Relaxed structures: Mn3GaVSe8

One point defect at a time was put into Mn3GaVSe8: Se vacancy (next to 3 Mn); Ga-on-Se antisite (next to 3 Mn); Se vacancy (next to 1 Ga, 2 Mn and 1 V). The perfect cell has 26 atoms. Its lattice was held, and the atoms relaxed.

Mn3GaVSe8 (R3m), spin-polarized, relaxed in r2SCAN (doubtful):
{"group": "R3m", "cell": {"a": 7.398, "c": 17.838}, "sites": [["Ga", "3a", 0, 0, 0.5346], ["Mn", "9b", 0.0226, 0.5113, 0.6613], ["Se", "3a", 0, 0, 0.4], ["Se", "3a", 0, 0, 0.9105], ["Se", "9b", 0.0234, 0.5117, 0.912], ["Se", "9b", 0.1716, 0.3433, 0.7422], ["V", "3a", 0, 0, 0.15]]}

A neutral Se vacancy (next to 3 Mn) in Mn3GaVSe8 (R3m), 26-atom cell, spin-polarized, relaxed in PBEsol (doubtful):
{"group": "R3m", "cell": {"a": 7.133, "c": 33.718}, "sites": [["Ga", "3a", 0, 0, 0.2282], ["Ga", "3a", 0, 0, 0.7243], ["Mn", "9b", 0.0137, 0.5069, 0.1655], ["Mn", "9b", 0.0266, 0.5133, 0.6667], ["Se", "3a", 0, 0, 0.0439], ["Se", "3a", 0, 0, 0.2991], ["Se", "3a", 0, 0, 0.7943], ["Se", "9b", 0.0176, 0.5088, 0.2976], ["Se", "9b", 0.018, 0.509, 0.7984], ["Se", "9b", 0.0432, 0.5216, 0.5449], ["Se", "9b", 0.0454, 0.5227, 0.0435], ["V", "3a", 0, 0, 0.4374], ["V", "3a", 0, 0, 0.9373]]}

A neutral Se vacancy (next to 3 Mn) in Mn3GaVSe8 (R3m), 26-atom cell, spin-polarized, relaxed in r2SCAN (doubtful):
{"group": "R3m", "cell": {"a": 7.398, "c": 35.677}, "sites": [["Ga", "3a", 0, 0, 0.2323], ["Ga", "3a", 0, 0, 0.7288], ["Mn", "9b", 0.022, 0.511, 0.6692], ["Mn", "9b", 0.1671, 0.3342, 0.5009], ["Se", "3a", 0, 0, 0.0447], ["Se", "3a", 0, 0, 0.2994], ["Se", "3a", 0, 0, 0.7954], ["Se", "9b", 0.0258, 0.5129, 0.545], ["Se", "9b", 0.0266, 0.5133, 0.0439], ["Se", "9b", 0.1701, 0.3401, 0.6293], ["Se", "9b", 0.1731, 0.3462, 0.1323], ["V", "3a", 0, 0, 0.4247], ["V", "3a", 0, 0, 0.9267]]}

A neutral Ga-on-Se antisite (next to 3 Mn) in Mn3GaVSe8 (R3m), 26-atom cell, spin-polarized, relaxed in PBEsol (doubtful):
{"group": "R3m", "cell": {"a": 7.133, "c": 33.718}, "sites": [["Ga", "3a", 0, 0, 0.2278], ["Ga", "3a", 0, 0, 0.5535], ["Ga", "3a", 0, 0, 0.7266], ["Mn", "9b", 0.0244, 0.5122, 0.166], ["Mn", "9b", 0.026, 0.513, 0.6655], ["Se", "3a", 0, 0, 0.0425], ["Se", "3a", 0, 0, 0.2987], ["Se", "3a", 0, 0, 0.7973], ["Se", "9b", 0.0178, 0.5089, 0.7983], ["Se", "9b", 0.0201, 0.5101, 0.2954], ["Se", "9b", 0.0437, 0.5219, 0.5442], ["Se", "9b", 0.0441, 0.522, 0.0435], ["V", "3a", 0, 0, 0.4372], ["V", "3a", 0, 0, 0.9359]]}

A neutral Se vacancy (next to 1 Ga, 2 Mn and 1 V) in Mn3GaVSe8 (R3m), 26-atom cell, spin-polarized, relaxed in PBEsol (doubtful):
25
Lattice="3.5665 -6.1773 0 3.5665 6.1773 0 -3.5665 -2.0591 11.2393" pbc="T T T"
Mn 3.478 -4.394 0.017
Mn 5.544 -0.815 0.017
Se 3.702 -2.137 1.037
Se 1.892 1.056 1.136
Se 3.598 4.011 1.136
Se 5.205 1.113 1.357
V 0.022 -0.013 2.167
Ga 3.612 -2.086 3.474
Se 3.586 -4.405 4.138
Se 1.591 -0.919 4.123
Se 5.607 -0.903 4.138
Se 3.577 2.053 4.162
Mn 1.67 -5.082 5.638
Mn 0.03 -2.191 5.63
Mn 1.913 1.069 5.63
Se 1.685 3.145 6.79
Se 1.873 -3.06 6.881
Se 3.587 -0.092 6.881
Se -0.009 0.005 6.875
V -0.059 -4.084 7.788
Ga -0.56 0.324 9.484
Se 0.083 -2.332 9.704
Se 3.639 -2.101 9.687
Se 2.061 1.094 9.704
Mn -1.816 -3.07 11.165

A neutral Se vacancy (next to 1 Ga, 2 Mn and 1 V) in Mn3GaVSe8 (R3m), 26-atom cell, spin-polarized, relaxed in r2SCAN (doubtful):
25
Lattice="3.6992 -6.4073 0 3.6992 6.4073 0 -3.6992 -2.1358 11.8922" pbc="T T T"
Se 3.823 -2.207 1.103
Se 1.835 0.983 1.216
Se 3.766 4.327 1.216
Se 5.541 1.073 1.519
V 0.005 -0.003 2.62
Ga 3.77 -2.177 3.537
Se 1.785 -1.031 4.296
Se 3.768 -4.453 4.372
Se 5.74 -1.037 4.372
Se 3.772 2.094 4.41
Mn 1.802 -5.312 5.885
Mn 0.056 -2.277 5.877
Mn 2 1.09 5.877
Se 0.031 -0.018 7.154
Se 1.746 3.264 7.286
Se 1.785 -3.329 7.4
Se 3.776 0.118 7.4
V -0.286 -4.106 8.51
Ga -0.475 0.274 9.739
Se 0.076 -2.34 10.274
Se 3.733 -2.155 10.305
Se 2.065 1.104 10.274
Mn -1.853 -3.202 11.696
Mn -0.074 -6.611 11.844
Mn 1.99 -3.038 11.844
